Relaxed structures: I-42m Cu2ZnGeS4(110) on F-43m InP(110)

2 cells of Cu2ZnGeS4(110) on 3 of InP(110), with [1-10] along [1-1-2]; the film is strained by −3.1% and −3.6% in the plane and +3.1% along its normal. The learned potential PET-MAD placed the film on the substrate, for up to three pairs of terminations. DFT then relaxed up to 6 Å on each side of the interface, with the rest of the substrate held and the rest of the film rigid, and the same atoms of each slab alone.

The interface (24 Cu, 12 Ge, 33 In, 33 P, 48 S and 12 Zn atoms), relaxed in r2SCAN+rVV10:
162
Lattice="4.162 5.886 0 -8.3241 5.886 0 0 0 60.48" pbc="T T F"
P -2.083 4.235 7.28
P 2.079 4.235 7.28
P -2.083 10.121 7.28
In -4.165 5.468 7.941
In -0.003 5.468 7.941
In -4.165 11.354 7.941
In -2.078 2.93 9.5
In -6.24 8.816 9.5
In -2.078 8.816 9.5
P 0.002 1.466 9.6
P -4.16 7.352 9.6
P 0.002 7.352 9.6
P -2.08 4.383 11.634
P 2.082 4.383 11.634
P -2.08 10.269 11.634
In -4.16 5.865 11.694
In 0.002 5.865 11.694
In -4.16 11.752 11.694
P 0 1.472 13.74
In -2.081 2.943 13.74
In 2.081 2.943 13.74
P -4.162 7.357 13.74
P 0 7.357 13.74
In -2.081 8.829 13.74
In 0 0 15.821
P -6.243 4.414 15.821
P -2.081 4.415 15.821
P 2.081 4.415 15.821
In -4.162 5.886 15.821
In 0 5.886 15.821
P 0 1.472 17.902
In -2.081 2.943 17.902
In 2.081 2.943 17.902
P -4.162 7.357 17.902
P 0 7.357 17.902
In -2.081 8.829 17.902
In 0 0 19.983
P -6.243 4.414 19.983
P -2.081 4.415 19.983
P 2.081 4.415 19.983
In -4.162 5.886 19.983
In 0 5.886 19.983
P 0 1.472 22.064
In -2.081 2.943 22.064
In 2.081 2.943 22.064
P -4.162 7.357 22.064
P 0 7.357 22.064
In -2.081 8.829 22.064
In 0.006 0.008 24.134
P 2.079 4.437 24.106
In -4.168 5.839 24.114
In -0.007 5.899 24.148
P -2.067 4.39 24.177
P -2.101 10.264 24.174
In -6.209 8.813 26.139
P 0.003 1.525 26.218
P -4.183 7.304 26.186
P 0.01 7.398 26.221
In -2.115 8.797 26.294
In -2.09 3.015 26.352
In -3.987 11.445 27.903
In -4.313 5.69 28.14
P 2.141 4.4 28.179
In 0.069 5.796 28.172
P -2.079 4.484 28.456
P -2.09 9.979 28.535
Cu -5.865 9.172 30.008
Cu -3.008 3.458 30.14
S -5.408 7.065 30.135
S 0.522 7.205 30.296
S -0.272 1.048 31.653
S -2.247 6.97 31.767
S -4.222 4.223 31.887
Ge 1.736 6.389 31.921
S 1.88 4.153 31.95
Ge -4.385 6.465 31.971
Zn -2.032 9.111 32.332
Zn -0.094 3.14 32.415
Cu -7.653 6.504 33.662
Cu -3.435 3.467 33.844
Cu -1.343 6.493 33.766
S -5.473 7.117 33.822
S 0.826 7.112 33.847
Cu -5.469 9.365 33.86
S -3.349 10.104 33.921
S -1.304 4.217 33.992
S -0.128 1.237 35.724
S -2.242 7.133 35.748
Ge -0.241 3.459 35.812
S -4.378 4.121 35.775
S 1.879 4.121 35.782
Zn -4.433 6.423 35.777
Zn 1.844 6.417 35.803
Ge -2.34 9.357 35.791
S -1.282 4.191 37.633
S -3.363 10.077 37.633
Cu -3.414 3.489 37.694
Cu -7.573 6.433 37.698
Cu -1.33 6.433 37.698
Cu -5.495 9.375 37.694
S -5.444 7.134 37.762
S 0.799 7.134 37.762
S -0.226 1.184 39.613
Zn -0.262 3.473 39.616
S -4.333 4.198 39.614
S 1.91 4.198 39.614
Ge -4.421 6.41 39.616
Ge 1.822 6.41 39.616
S -2.307 7.07 39.613
Zn -2.343 9.359 39.616
Cu -3.411 3.49 41.533
Cu -7.576 6.432 41.529
Cu -1.333 6.432 41.529
S -5.444 7.134 41.468
S 0.799 7.134 41.468
Cu -5.492 9.376 41.533
S -1.282 4.191 41.597
S -3.363 10.077 41.597
S -0.17 1.255 43.449
S -4.388 4.127 43.448
S 1.855 4.127 43.448
S -2.252 7.141 43.449
Ge -0.259 3.467 43.451
Zn -4.424 6.416 43.451
Zn 1.819 6.416 43.451
Ge -2.34 9.353 43.451
S -1.282 4.191 45.303
S -3.363 10.077 45.303
Cu -3.414 3.489 45.364
Cu -7.573 6.433 45.368
Cu -1.33 6.433 45.368
S -5.444 7.134 45.432
S 0.799 7.134 45.432
Cu -5.495 9.375 45.364
S -0.226 1.184 47.283
Zn -0.262 3.473 47.286
S -4.333 4.198 47.284
S 1.91 4.198 47.284
Ge -4.421 6.41 47.286
Ge 1.822 6.41 47.286
S -2.307 7.07 47.283
Zn -2.343 9.359 47.286
S -5.485 7.185 49.072
S 0.758 7.185 49.072
Cu -7.579 6.35 49.166
Cu -1.336 6.35 49.166
Cu -3.477 3.606 49.309
S -1.263 4.121 49.316
Cu -5.558 9.492 49.309
S -3.344 10.007 49.316
Zn -4.204 6.093 50.569
Zn 2.039 6.093 50.569
S -0.182 1.258 51.065
S -2.263 7.144 51.065
Ge -0.273 3.515 51.297
S -4.346 4.017 51.345
S 1.897 4.017 51.345
Ge -2.354 9.401 51.297
Cu -7.858 5.767 52.523
Cu -1.615 5.767 52.523
S -1.179 3.851 53.232
S -3.26 9.737 53.232

The strained slab of I-42m Cu2ZnGeS4(110) alone (24 Cu, 12 Ge, 48 S and 12 Zn atoms), relaxed in r2SCAN+rVV10:
96
Lattice="4.162 5.886 0 -8.3241 5.886 0 0 0 38.4" pbc="T T F"
S -5.34 6.8 7.485
S 0.902 6.8 7.485
Cu -3.697 2.834 8.199
Cu -5.778 8.72 8.2
S -0.18 1.099 9.373
Ge -4.433 6.476 9.418
Ge 1.81 6.476 9.418
S -2.261 6.985 9.373
S -4.335 4.215 9.655
S 1.908 4.215 9.655
Zn -0.034 3.167 10.176
Zn -2.115 9.053 10.176
Cu -7.612 6.537 11.39
Cu -1.369 6.537 11.39
S -5.412 7.078 11.401
S 0.831 7.078 11.401
Cu -3.422 3.423 11.56
Cu -5.502 9.309 11.56
S -1.322 4.243 11.679
S -3.403 10.129 11.679
S -0.151 1.252 13.411
Zn -4.431 6.437 13.42
Zn 1.812 6.437 13.42
S -2.232 7.138 13.411
Ge -0.258 3.474 13.495
S -4.382 4.131 13.459
S 1.861 4.131 13.459
Ge -2.339 9.36 13.495
S -1.291 4.202 15.309
S -3.372 10.088 15.309
Cu -3.422 3.501 15.37
Cu -7.582 6.444 15.374
Cu -1.339 6.444 15.374
S -5.453 7.146 15.438
S 0.79 7.146 15.438
Cu -5.503 9.387 15.37
S -0.235 1.196 17.289
Zn -0.271 3.485 17.292
S -4.341 4.209 17.29
S 1.902 4.209 17.29
Ge -4.43 6.421 17.292
Ge 1.813 6.421 17.292
S -2.316 7.082 17.289
Zn -2.352 9.371 17.292
S -5.453 7.145 19.144
S 0.79 7.145 19.144
Cu -3.42 3.501 19.209
Cu -7.584 6.444 19.205
Cu -1.341 6.444 19.205
Cu -5.501 9.387 19.209
S -1.291 4.202 19.273
S -3.372 10.088 19.273
S -0.179 1.266 21.125
Ge -0.268 3.478 21.127
S -4.397 4.138 21.124
S 1.846 4.138 21.124
Zn -4.433 6.428 21.127
Zn 1.81 6.428 21.127
S -2.26 7.152 21.125
Ge -2.349 9.364 21.127
Cu -3.422 3.501 23.04
S -1.291 4.202 22.979
Cu -7.582 6.444 23.044
Cu -1.339 6.444 23.044
Cu -5.503 9.387 23.04
S -3.372 10.088 22.979
S -5.453 7.146 23.108
S 0.79 7.146 23.108
S -0.235 1.196 24.959
Zn -0.271 3.485 24.962
S -4.341 4.209 24.96
S 1.902 4.209 24.96
Ge -4.43 6.421 24.962
Ge 1.813 6.421 24.962
S -2.316 7.082 24.959
Zn -2.352 9.371 24.962
S -5.494 7.196 26.749
S 0.749 7.196 26.749
Cu -7.588 6.362 26.842
Cu -1.345 6.362 26.842
Cu -3.486 3.617 26.985
S -1.271 4.132 26.992
Cu -5.567 9.503 26.985
S -3.352 10.018 26.992
Zn -4.213 6.104 28.245
Zn 2.03 6.104 28.245
S -0.191 1.269 28.741
S -2.272 7.155 28.741
Ge -0.282 3.526 28.973
S -4.355 4.028 29.021
S 1.888 4.028 29.021
Ge -2.363 9.412 28.973
Cu -7.867 5.778 30.199
Cu -1.624 5.778 30.199
S -1.187 3.862 30.908
S -3.268 9.748 30.908
